Relaxed point defects in AlZnAsS (Pmn21)

Each is one defect in a periodic cell, named by the atoms that it adds and removes. Nearby atoms may have rearranged, and its site needn't be the most stable one. Unless it was free, the lattice is the bulk crystal's, which may come from another functional.

Cu in place of one Zn atom (Al24As24CuS24Zn23, charge -1), relaxed in r2SCAN:
96
Lattice="0 7.7969 -11.0537 0 -7.7969 -11.0537 -11.8005 7.7969 0" pbc="T T T"
As -1.962 1.012 -20.727
S -5.903 4.834 -20.615
Al -9.836 6.788 -19.372
Zn -1.97 2.935 -19.252
Zn -5.901 2.896 -19.231
As 0 -1.013 -17.958
As -7.869 6.783 -17.96
S -7.872 2.958 -17.853
S -11.799 10.758 -17.86
S -3.942 2.954 -17.849
Al -3.93 1.011 -16.602
Al 0 1.022 -16.609
Al -7.87 8.807 -16.602
Zn -0.001 -2.905 -16.455
Zn -7.874 4.891 -16.459
Zn -3.938 4.891 -16.466
As -5.901 1.01 -15.197
As -1.964 1.001 -15.197
As -9.836 8.799 -15.197
S -1.965 -2.96 -15.082
S -9.834 4.838 -15.085
S -5.901 4.833 -15.082
S -1.969 4.834 -15.086
Al -5.892 -1.015 -13.838
Al -1.926 -1.012 -13.812
Al -9.875 6.784 -13.813
Al -5.91 6.782 -13.834
Al -1.968 6.785 -13.842
Zn -9.879 2.905 -13.673
Zn -5.905 2.897 -13.688
Zn -1.955 2.894 -13.699
Zn -9.847 10.698 -13.707
As 0.001 -1.094 -12.386
As -7.863 -1.014 -12.434
As -3.929 -1.018 -12.434
As -7.874 6.779 -12.431
As -3.937 6.781 -12.432
As -0.001 6.788 -12.436
S -0.002 -4.811 -12.303
S -7.871 2.96 -12.322
S -3.928 2.958 -12.323
S -11.799 10.751 -12.317
S -7.872 10.753 -12.33
Al -0.001 -6.752 -11.104
Al -7.872 1.015 -11.078
Al -3.928 1.002 -11.078
Al 0.001 0.959 -11.114
Al -7.874 8.802 -11.078
Al -3.929 8.811 -11.078
Zn -3.893 -2.905 -10.915
Cu -11.799 4.842 -10.884
Zn -7.908 4.894 -10.909
Zn -3.935 4.89 -10.93
Zn -0.004 4.895 -10.946
Zn -7.863 12.686 -10.939
As -9.839 1.009 -9.674
As -5.9 1.001 -9.673
As -1.959 0.99 -9.677
As -9.841 8.79 -9.676
As -5.9 8.799 -9.674
S -1.951 -2.967 -9.575
S -9.851 4.83 -9.572
S -5.897 4.834 -9.558
S -1.964 4.834 -9.556
S -9.837 12.633 -9.563
Al -1.963 -1.052 -8.338
Al -5.899 -1.02 -8.311
Al -9.839 6.747 -8.338
Al -5.901 6.779 -8.311
Al -1.965 6.79 -8.317
Zn -9.827 2.93 -8.2
Zn -5.894 2.895 -8.176
Zn -1.957 2.881 -8.188
Zn -9.84 10.687 -8.19
As -3.928 -1.013 -6.91
As -0.001 -1.012 -6.914
As -7.872 6.787 -6.911
As -3.932 6.782 -6.904
S -7.855 2.952 -6.796
S -3.925 2.955 -6.798
S -11.799 10.756 -6.799
Al -3.93 1.005 -5.551
Al 0 1.003 -5.556
Al -7.871 8.805 -5.552
Zn -0.003 -2.902 -5.419
Zn -7.859 4.892 -5.419
Zn -3.92 4.887 -5.404
As -5.899 1.005 -4.144
As -1.966 1.012 -4.143
As -9.835 8.811 -4.142
S -9.831 4.84 -4.04
S -5.897 4.832 -4.032
Al -9.834 6.786 -2.79
Zn -5.893 2.895 -2.641
Zn -1.925 2.902 -2.621
S -3.931 2.957 -1.27

Cu in place of one Zn atom (Al24As24CuS24Zn23, atomic moments summing to 0.6 μB), relaxed in r2SCAN:
96
Lattice="0 7.7969 -11.0537 0 -7.7969 -11.0537 -11.8005 7.7969 0" pbc="T T T"
As -1.96 1.023 -20.725
S -5.895 4.838 -20.617
Al -9.836 6.786 -19.38
Zn -1.957 2.939 -19.25
Zn -5.899 2.905 -19.222
As 0.001 -1.004 -17.952
As -7.871 6.784 -17.951
S -7.873 2.96 -17.854
S -3.934 2.967 -17.856
S -11.795 10.762 -17.856
Al -3.931 1.026 -16.611
Al -11.799 8.825 -16.61
Al -7.871 8.805 -16.598
Zn -0.001 -2.899 -16.454
Zn -7.873 4.887 -16.457
Zn -3.939 4.889 -16.456
As -5.899 1.015 -15.191
As -1.969 1.021 -15.194
As -9.844 8.793 -15.174
S -1.962 -2.954 -15.082
S -9.837 4.833 -15.079
S -5.905 4.836 -15.082
S -1.97 4.839 -15.087
Al -5.891 -1.013 -13.845
Al -1.924 -1 -13.839
Al -9.865 6.766 -13.819
Al -5.908 6.776 -13.833
Al -1.966 6.786 -13.848
Zn -9.873 2.901 -13.674
Zn -5.907 2.903 -13.685
Zn -1.959 2.907 -13.689
Zn -9.845 10.699 -13.695
As -0.013 -1.081 -12.366
As -7.865 -1.008 -12.43
As -3.917 -1.007 -12.429
As -7.884 6.777 -12.414
As -3.933 6.786 -12.422
As 0.001 6.791 -12.426
S 0.001 -4.805 -12.307
S -7.872 2.965 -12.321
S -3.933 2.964 -12.319
S -0.003 2.958 -12.317
S -7.869 10.757 -12.322
Al -11.799 1.05 -11.111
Al -7.868 1.021 -11.084
Al -3.928 1.015 -11.08
Al -0.005 0.982 -11.104
Al -7.874 8.811 -11.077
Al -3.931 8.822 -11.082
Zn -3.894 -2.894 -10.916
Cu -11.795 4.862 -10.883
Zn -7.907 4.889 -10.903
Zn -3.941 4.894 -10.92
Zn -0.004 4.896 -10.937
Zn -7.859 12.69 -10.937
As -9.838 1.014 -9.672
As -5.9 1.013 -9.661
As -1.965 1.012 -9.657
As -9.843 8.798 -9.665
As -5.901 8.809 -9.666
S -1.943 -2.952 -9.577
S -9.852 4.821 -9.56
S -5.904 4.832 -9.553
S -1.966 4.841 -9.556
S -9.834 12.635 -9.565
Al -5.899 -1.018 -8.321
Al -1.965 -1.037 -8.34
Al -9.839 6.749 -8.341
Al -5.902 6.78 -8.318
Al -1.965 6.794 -8.322
Zn -9.829 2.922 -8.193
Zn -5.9 2.902 -8.159
Zn -1.963 2.907 -8.163
Zn -9.845 10.697 -8.179
As -3.934 -1.012 -6.899
As -0.003 -1.009 -6.908
As -7.872 6.786 -6.902
As -3.933 6.791 -6.899
S -7.866 2.948 -6.785
S -3.933 2.962 -6.786
S 0 2.963 -6.79
Al -3.935 1.012 -5.551
Al -0.003 1.011 -5.554
Al -7.871 8.811 -5.556
Zn -0.004 -2.899 -5.416
Zn -7.86 4.888 -5.413
Zn -3.925 4.898 -5.395
As -5.906 1.007 -4.124
As -1.97 1.022 -4.133
As -9.835 8.812 -4.136
S -9.834 4.829 -4.038
S -5.897 4.837 -4.031
Al -9.837 6.778 -2.8
Zn -5.893 2.906 -2.631
Zn -1.931 2.912 -2.618
S -3.929 2.97 -1.267
